Relaxed structures: I41/amd ZrSiO4(110) on Pmn21 Te2SO7(010)

3 cells of ZrSiO4(110) on 2 of Te2SO7(010), with [1-10] along [001]; the film is strained by −1.6% and −1.8% in the plane and +2.0% along its normal. The learned potential PET-MAD placed the film on the substrate, for up to three pairs of terminations. DFT then relaxed up to 6 Å on each side of the interface, with the rest of the substrate held and the rest of the film rigid, and the same atoms of each slab alone.

The strained slab of I41/amd ZrSiO4(110) alone (96 O, 24 Si and 24 Zr atoms), relaxed in r2SCAN+rVV10:
144
Lattice="-9.1958 0 0 -4.5979 -8.8242 0 0 0 32" pbc="T T F"
O -8.854 -7.659 6.717
O -5.52 -7.284 6.717
O -4.256 -4.718 6.717
O -10.118 -4.343 6.717
O -8.854 -1.776 6.717
O -5.52 -1.401 6.717
Si -4.888 -6.001 7.512
Si -9.486 -3.06 7.512
Si -4.888 -0.118 7.512
Zr -9.486 -6.001 7.753
Zr -4.888 -3.059 7.753
Zr -0.29 -0.118 7.753
O -10.446 -7.974 8.466
O -3.928 -6.969 8.466
O -5.848 -5.033 8.466
O -8.526 -4.028 8.466
O -1.25 -2.091 8.466
O -3.928 -1.087 8.466
O -6.303 -8.526 9.207
O -8.071 -6.417 9.207
O -10.901 -5.585 9.207
O -3.474 -3.476 9.207
O -6.303 -2.643 9.207
O -8.071 -0.534 9.207
Zr -11.785 -7.472 10.032
Zr -7.187 -4.53 10.032
Zr -2.589 -1.589 10.032
Si -7.188 -7.472 10.062
Si -2.59 -4.53 10.062
Si -7.188 -1.589 10.062
O -8.04 -8.529 10.923
O -6.336 -6.415 10.924
O -3.442 -5.588 10.923
O -10.934 -3.473 10.924
O -8.04 -2.646 10.923
O -6.336 -0.532 10.924
O -13.235 -7.885 11.547
O -10.336 -7.058 11.548
O -8.637 -4.944 11.547
O -5.738 -4.116 11.548
O -4.039 -2.002 11.547
O -1.14 -1.175 11.548
Si -9.486 -6.001 12.426
Zr -4.888 -6.002 12.425
Zr -9.486 -3.061 12.425
Si -4.888 -3.059 12.426
Zr -4.888 -0.119 12.425
Si -0.29 -0.118 12.426
O -5.746 -7.89 13.301
O -8.628 -7.054 13.299
O -10.343 -4.948 13.301
O -4.03 -4.113 13.299
O -5.746 -2.007 13.301
O -8.628 -1.171 13.299
O -10.927 -8.525 13.936
O -3.447 -6.418 13.934
O -6.329 -5.583 13.936
O -8.045 -3.477 13.934
O -1.731 -2.642 13.936
O -3.447 -0.535 13.934
Si -11.786 -7.471 14.808
Zr -7.186 -7.471 14.808
Si -7.188 -4.53 14.808
Zr -2.588 -4.529 14.808
Zr -7.186 -1.588 14.808
Si -2.59 -1.589 14.808
O -12.642 -8.524 15.684
O -10.932 -6.419 15.685
O -8.044 -5.582 15.684
O -6.334 -3.477 15.685
O -3.446 -2.641 15.684
O -1.736 -0.536 15.685
O -8.632 -7.89 16.316
O -5.744 -7.053 16.317
O -4.034 -4.949 16.316
O -10.341 -4.112 16.317
O -8.632 -2.007 16.316
O -5.744 -1.171 16.317
Zr -9.486 -6.002 17.191
Si -4.888 -6.001 17.192
Si -9.486 -3.059 17.192
Zr -4.888 -3.061 17.191
Si -4.888 -0.118 17.192
Zr -0.29 -0.119 17.191
O -10.343 -7.89 18.067
O -4.03 -7.054 18.065
O -5.746 -4.948 18.067
O -8.628 -4.113 18.065
O -1.148 -2.007 18.067
O -4.03 -1.171 18.065
O -6.329 -8.525 18.702
O -8.045 -6.418 18.7
O -10.927 -5.583 18.702
O -3.447 -3.477 18.7
O -6.329 -2.642 18.702
O -8.045 -0.535 18.7
Zr -11.784 -7.471 19.574
Si -7.188 -7.471 19.574
Zr -7.186 -4.529 19.574
Si -2.59 -4.53 19.574
Si -7.188 -1.589 19.574
Zr -2.588 -1.588 19.574
O -8.037 -8.528 20.452
O -6.341 -6.414 20.454
O -3.439 -5.587 20.452
O -10.939 -3.473 20.454
O -8.037 -2.645 20.452
O -6.341 -0.531 20.454
O -13.235 -7.883 21.074
O -10.336 -7.059 21.076
O -8.637 -4.942 21.074
O -5.738 -4.118 21.076
O -4.04 -2 21.074
O -1.141 -1.176 21.076
Si -9.486 -6 21.936
Si -4.888 -3.059 21.936
Si -0.29 -0.117 21.936
Zr -4.888 -6.001 21.97
Zr -9.486 -3.06 21.97
Zr -4.888 -0.119 21.97
O -5.775 -7.892 22.795
O -8.599 -7.05 22.794
O -10.373 -4.951 22.795
O -4.001 -4.108 22.794
O -5.775 -2.01 22.795
O -8.599 -1.167 22.794
O -10.823 -8.435 23.533
O -3.553 -6.509 23.532
O -6.225 -5.493 23.533
O -8.151 -3.567 23.532
O -1.627 -2.552 23.533
O -3.553 -0.626 23.532
Zr -7.188 -7.473 24.237
Zr -2.59 -4.531 24.237
Zr -7.188 -1.59 24.237
Si -11.785 -7.471 24.492
Si -7.188 -4.53 24.492
Si -2.59 -1.589 24.492
O -12.402 -8.758 25.293
O -11.171 -6.184 25.294
O -7.804 -5.817 25.293
O -6.573 -3.243 25.294
O -3.206 -2.875 25.293
O -1.975 -0.301 25.294
